Relaxed structures: Al3Se4

In Al3Se4, a fraction x of the Se atoms was replaced by Te. Every composition used one cell of 14 atoms with 8 of these sites, and the atoms and the lattice relaxed.

Al3Se4 (C2/m), relaxed in rev-vdW-DF2 (VASP):
{"group": "C2/m", "cell": {"a": 6.472, "b": 3.725, "c": 12.561, "beta": 100.05}, "sites": [["Al", "2a", 0, 0, 0], ["Al", "4i", 0.0774, 0.5, 0.7265], ["Se", "4i", 0.1224, 0, 0.3706], ["Se", "4i", 0.2074, 0.5, 0.1215]]}

Al3Te4 (C2/m), relaxed in rev-vdW-DF2 (VASP):
{"group": "C2/m", "cell": {"a": 7.011, "b": 4.047, "c": 13.529, "beta": 99.93}, "sites": [["Al", "2a", 0, 0, 0], ["Al", "4i", 0.0769, 0.5, 0.7277], ["Te", "4i", 0.1236, 0, 0.3744], ["Te", "4i", 0.2069, 0.5, 0.123]]}
